Relaxed surfaces of Sc5AsSe4 (Immm)

Miller indices refer to the conventional cell with roughly a = 3.9 Å, b = 5.5 Å, c = 19.4 Å. A slab's termination, or an adsorbate's site, needn't be the most stable one. Unless it was free, the lattice is the bulk crystal's, which may come from another functional.

A (010) slab with O added as an adsorbate (As6OSc30Se24), relaxed in RPBE with the first 40 atoms held:
61
Lattice="7.8264 0 0 0 19.6003 0 0 0 20.4292" pbc="T T F"
Se 1.957 1.961 5.986
Se 5.87 1.961 5.986
Se 1.957 5.868 6.023
Se 5.87 5.868 6.023
Se 1.957 13.732 6.023
Se 5.87 13.732 6.023
Se 1.957 17.639 5.986
Se 5.87 17.639 5.986
As 1.957 9.8 6.056
As 5.87 9.8 6.056
Sc 0 0 6.411
Sc 3.913 0 6.411
Sc 0 3.921 6.408
Sc 3.913 3.921 6.408
Sc 0 7.944 6.373
Sc 3.913 7.944 6.373
Sc 0 11.657 6.373
Sc 3.913 11.657 6.373
Sc 0 15.679 6.408
Sc 3.913 15.679 6.408
As 0 0 8.965
As 3.913 0 8.965
Sc 1.957 1.9 8.965
Sc 5.87 1.9 8.965
Se 0 3.896 8.965
Se 3.913 3.896 8.965
Sc 1.957 5.845 8.965
Sc 5.87 5.845 8.965
Se 0 7.818 8.965
Se 3.913 7.818 8.965
Sc 1.957 9.8 8.965
Sc 5.87 9.8 8.965
Se 0 11.782 8.965
Se 3.913 11.782 8.965
Sc 1.957 13.755 8.965
Sc 5.87 13.755 8.965
Se 0 15.704 8.965
Se 3.913 15.704 8.965
Sc 1.957 17.7 8.965
Sc 5.87 17.7 8.965
Sc 3.913 3.932 11.532
Sc 0 15.668 11.524
Sc 3.913 15.679 11.523
Sc 0 19.597 11.52
Sc 3.913 19.56 11.525
Sc 0 7.949 11.566
Sc 3.913 7.972 11.573
Sc 0 11.672 11.559
Sc 3.913 11.666 11.557
Se 1.988 1.928 11.848
Se 5.838 1.928 11.848
Se 1.99 5.912 11.811
Se 5.836 5.912 11.811
As 1.95 9.817 11.863
As 5.876 9.817 11.863
Se 1.959 13.731 11.903
Se 5.868 13.731 11.903
Se 1.948 17.624 11.93
Se 5.878 17.624 11.93
Sc 0 3.938 12.658
O 0 3.949 14.355

A (010) slab with O added as an adsorbate (As6OSc30Se24), relaxed in RPBE with the first 40 atoms held:
61
Lattice="7.8264 0 0 0 19.6003 0 0 0 20.4292" pbc="T T F"
Se 1.957 1.961 5.986
Se 5.87 1.961 5.986
Se 1.957 5.868 6.023
Se 5.87 5.868 6.023
Se 1.957 13.732 6.023
Se 5.87 13.732 6.023
Se 1.957 17.639 5.986
Se 5.87 17.639 5.986
As 1.957 9.8 6.056
As 5.87 9.8 6.056
Sc 0 0 6.411
Sc 3.913 0 6.411
Sc 0 3.921 6.408
Sc 3.913 3.921 6.408
Sc 0 7.944 6.373
Sc 3.913 7.944 6.373
Sc 0 11.657 6.373
Sc 3.913 11.657 6.373
Sc 0 15.679 6.408
Sc 3.913 15.679 6.408
As 0 0 8.965
As 3.913 0 8.965
Sc 1.957 1.9 8.965
Sc 5.87 1.9 8.965
Se 0 3.896 8.965
Se 3.913 3.896 8.965
Sc 1.957 5.845 8.965
Sc 5.87 5.845 8.965
Se 0 7.818 8.965
Se 3.913 7.818 8.965
Sc 1.957 9.8 8.965
Sc 5.87 9.8 8.965
Se 0 11.782 8.965
Se 3.913 11.782 8.965
Sc 1.957 13.755 8.965
Sc 5.87 13.755 8.965
Se 0 15.704 8.965
Se 3.913 15.704 8.965
Sc 1.957 17.7 8.965
Sc 5.87 17.7 8.965
Sc 0.012 15.643 11.519
Sc 3.901 15.643 11.519
Sc 4.009 19.494 11.507
Sc 7.731 19.494 11.507
Se 1.957 6.251 11.633
Sc 3.989 8.048 11.553
Sc 7.751 8.048 11.553
Sc 0.02 11.715 11.555
Sc 3.893 11.715 11.555
Se 1.957 1.598 11.686
Se 5.87 1.971 11.917
Se 5.87 5.849 11.875
As 1.957 9.857 11.853
As 5.87 9.903 11.895
Se 1.957 13.733 11.922
Se 5.87 13.73 11.909
Se 1.957 17.586 11.918
Sc 0.458 3.939 12.016
Sc 3.456 3.939 12.016
Se 5.87 17.544 11.978
O 1.957 3.946 13.231
